Relaxed structures: P3121 BaZnO2(01-12) on P4mm BaTiO3(110)

1 cell of BaZnO2(01-12) on 3 of BaTiO3(110), with [2-1-10] along [1-10]; the film is strained by −0.4% and −4.1% in the plane and +2.5% along its normal. The learned potential PET-MAD placed the film on the substrate, for up to three pairs of terminations. DFT then relaxed up to 6 Å on each side of the interface, with the rest of the substrate held and the rest of the film rigid, and the same atoms of each slab alone.

The strained slab of P3121 BaZnO2(01-12) alone (21 Ba, 42 O and 21 Zn atoms), relaxed in r2SCAN+rVV10:
84
Lattice="0 5.6231 0 -12.1137 0 0 0 0 33.6" pbc="T T F"
O -10.23 4.161 7.184
O -2.069 1.767 7.429
Ba -8.285 2.803 7.87
Ba -12.07 2.917 8.154
Zn -2.272 0.22 8.292
Ba -4.016 2.945 8.329
O -7.705 5.324 8.256
Zn -9.753 5.421 8.446
Zn -6.037 0.302 8.542
O -4.252 5.559 8.511
O -10.114 1.492 9.226
O -1.675 4.55 9.452
O -6.295 1.959 9.63
O -9.809 4.379 10.243
Zn -10.225 2.655 10.841
O -3.616 2.636 10.92
Ba -11.875 0.004 11.123
Ba -7.943 0.185 11.087
Zn -1.848 3.293 11.053
Ba -3.917 0.045 11.172
O -0.116 2.592 11.22
Zn -5.61 2.677 11.265
O -5.999 4.334 12.083
O -9.545 1.811 12.421
O -2.079 4.645 12.596
O -5.628 1.51 12.919
Zn -6.037 5.462 13.712
O -11.49 5.427 13.788
Zn -9.744 0.506 13.936
Ba -11.823 2.836 13.882
Ba -3.701 2.941 13.925
Ba -7.673 2.82 13.991
O -8.008 5.399 14.108
Zn -1.358 5.475 14.153
O -1.805 1.517 14.933
O -5.294 4.607 15.249
O -9.973 1.834 15.463
O -1.408 4.322 15.786
Zn -1.818 2.65 16.578
Ba -7.604 0.024 16.749
O -7.271 2.616 16.655
Ba -11.595 0.13 16.791
Zn -5.524 3.317 16.802
Ba -3.454 0.008 16.857
O -3.789 2.587 16.974
Zn -9.252 2.664 17.019
O -9.7 4.329 17.8
O -1.074 1.795 18.115
O -5.753 4.645 18.329
O -9.303 1.51 18.652
Zn -9.712 5.462 19.444
O -3.051 5.427 19.521
Ba -3.385 2.836 19.615
Zn -1.305 0.506 19.669
Ba -11.348 2.82 19.723
Ba -7.376 2.941 19.657
O -11.683 5.399 19.84
Zn -5.033 5.475 19.885
O -5.48 1.517 20.666
O -8.969 4.607 20.981
O -1.512 1.826 21.169
O -5.074 4.332 21.499
Zn -5.461 2.675 22.326
Ba -7.156 0.04 22.421
O -10.939 2.58 22.397
Ba -3.113 0.171 22.504
Ba -11.301 5.612 22.491
Zn -9.211 3.283 22.555
O -7.443 2.634 22.69
Zn -0.83 2.639 22.765
O -1.262 4.365 23.344
O -4.751 1.979 23.952
O -9.382 4.552 24.146
O -0.941 1.471 24.374
Zn -5.017 0.316 25.028
Zn -1.324 5.401 25.145
O -6.795 5.564 25.083
Zn -8.777 0.228 25.292
Ba -7.042 2.953 25.278
O -3.362 5.317 25.336
Ba -11.102 2.915 25.466
Ba -2.781 2.798 25.746
O -8.995 1.765 26.166
O -0.841 4.151 26.413
